Relaxed crystal structures

ScIn2GaO6 (Pna21), relaxed in r2SCAN:
{"group": "Pna2_1", "cell": {"a": 5.405, "b": 9.246, "c": 9.957}, "sites": [["In", "4a", 0.1877, 0.149, 0.582], ["In", "4a", 0.6722, 0.0394, 0.8076], ["Ga", "4a", 0.16, 0.1577, 0.01], ["Sc", "4a", 0.8055, 0.1592, 0.3061], ["O", "4a", 0.973, 0.3277, 0.4228], ["O", "4a", 0.505, 0.4976, 0.436], ["O", "4a", 0.6473, 1.0071, 0.1998], ["O", "4a", 0.1431, 0.1608, 0.197], ["O", "4a", 0.8472, 0.1732, 0.6745], ["O", "4a", 0.4817, 0.1814, 0.9497]]}

ZnScInSnO6 (R3), relaxed in r2SCAN:
{"group": "R3", "cell": {"a": 5.339, "c": 14.303}, "sites": [["Zn", "3a", 0, 0, 0.288], ["In", "3a", 0, 0, 0.7901], ["Sn", "3a", 0, 0, 0.0015], ["Sc", "3a", 0, 0, 0.5055], ["O", "9b", 0.0435, 0.3546, 0.0697], ["O", "9b", 0.6374, 0.9622, 0.5717]]}

ScIn2GaO6 (R3), relaxed in r2SCAN:
{"group": "R3", "cell": {"a": 5.326, "c": 14.174}, "sites": [["In", "3a", 0, 0, 0.289], ["In", "3a", 0, 0, 0.7858], ["Ga", "3a", 0, 0, -0.0002], ["Sc", "3a", 0, 0, 0.5032], ["O", "9b", 0.0446, 0.3437, 0.0652], ["O", "9b", 0.6353, 0.9476, 0.569]]}

ScSnSbO6 (P42nm), relaxed in r2SCAN:
{"group": "P4_2nm", "cell": {"a": 4.746, "c": 9.507}, "sites": [["Sn", "2a", 0, 0, 0], ["Sc", "2a", 0, 0, 0.3319], ["Sb", "2a", 0, 0, 0.6658], ["O", "4c", 0.307, 0.307, 0.0071], ["O", "4c", 0.3108, 0.3108, 0.3273], ["O", "4c", 0.2969, 0.2969, 0.6636]]}

ScIn3O6 (R3), relaxed in r2SCAN:
{"group": "R3", "cell": {"a": 5.459, "c": 14.523}, "sites": [["In", "3a", 0, 0, 0.289], ["In", "3a", 0, 0, 0.7897], ["In", "3a", 0, 0, 0.0032], ["Sc", "3a", 0, 0, 0.5019], ["O", "9b", 0.0416, 0.3712, 0.0653], ["O", "9b", 0.6408, 0.9632, 0.5637]]}

Zn2ScGaO5 (P63/mmc), relaxed in r2SCAN:
{"group": "P6_3/mmc", "cell": {"a": 3.261, "c": 22.282}, "sites": [["Sc", "2a", 0, 0, 0], ["Ga", "2b", 0, 0, 0.25], ["Zn", "4f", "1/3", "2/3", 0.1333], ["O", "4f", "1/3", "2/3", 0.0456], ["O", "4e", 0, 0, 0.1614], ["O", "2c", "1/3", "2/3", 0.25]]}

Zn2Sc3In5Sn2O18 (P3), relaxed in r2SCAN:
{"group": "P3", "cell": {"a": 5.38, "c": 14.374}, "sites": [["In", "1a", 0, 0, 0.004], ["Zn", "1a", 0, 0, 0.2882], ["Sc", "1a", 0, 0, 0.5034], ["In", "1a", 0, 0, 0.7885], ["Sn", "1c", "2/3", "1/3", 0.3341], ["Zn", "1c", "2/3", "1/3", 0.6152], ["Sc", "1c", "2/3", "1/3", 0.8291], ["In", "1c", "2/3", "1/3", 0.1236], ["Sn", "1b", "1/3", "2/3", 0.6638], ["In", "1b", "1/3", "2/3", 0.9564], ["Sc", "1b", "1/3", "2/3", 0.1752], ["In", "1b", "1/3", "2/3", 0.4538], ["O", "3d", 0.0453, 0.3719, 0.0691], ["O", "3d", 0.3108, 0.2949, 0.8973], ["O", "3d", 0.7098, 0.6879, 0.4011], ["O", "3d", 0.3724, 0.0194, 0.7304], ["O", "3d", 0.636, 0.9618, 0.5674], ["O", "3d", 0.9687, 0.6295, 0.2381]]}

Zn2Sc3In5Sn2O18 (P-1), relaxed in r2SCAN:
{"group": "P-1", "cell": {"a": 8.811, "b": 9.01, "c": 10.806, "alpha": 91.57, "beta": 88.18, "gamma": 118.77}, "sites": [["Sc", "1a", 0, 0, 0], ["Sc", "1b", 0, 0, 0.5], ["Sn", "2i", 0.6584, 0.3338, 0.3356], ["Sn", "2i", 0.6662, 0.3329, 0.832], ["In", "2i", 0.0332, 0.258, 0.2153], ["In", "2i", 0.7318, 0.7836, 0.2085], ["In", "2i", 0.2307, 0.9633, 0.2087], ["Zn", "2i", 0.7021, 0.5897, 0.5592], ["Sc", "2i", 0.3941, 0.1096, 0.5411], ["In", "2i", 0.8946, 0.2929, 0.5395], ["Zn", "2i", 0.3707, 0.918, 0.8925], ["In", "2i", 0.0702, 0.4394, 0.8743], ["Sc", "2i", 0.5611, 0.6275, 0.8767], ["O", "2i", 0.0365, 0.2202, 0.4055], ["O", "2i", 0.8028, 0.8457, 0.3898], ["O", "2i", 0.1984, 0.9741, 0.4012], ["O", "2i", 0.6944, 0.5461, 0.7443], ["O", "2i", 0.4797, 0.175, 0.7181], ["O", "2i", 0.8622, 0.3146, 0.7342], ["O", "2i", 0.3651, 0.8764, 0.0749], ["O", "2i", 0.1303, 0.4872, 0.0649], ["O", "2i", 0.5224, 0.639, 0.0648], ["O", "2i", 0.1899, 0.1614, 0.123], ["O", "2i", 0.824, 0.0296, 0.122], ["O", "2i", 0.9745, 0.8133, 0.1218], ["O", "2i", 0.8417, 0.4888, 0.4613], ["O", "2i", 0.4809, 0.3443, 0.454], ["O", "2i", 0.6366, 0.1437, 0.4494], ["O", "2i", 0.5113, 0.817, 0.8004], ["O", "2i", 0.1656, 0.6779, 0.7865], ["O", "2i", 0.319, 0.4802, 0.7865]]}
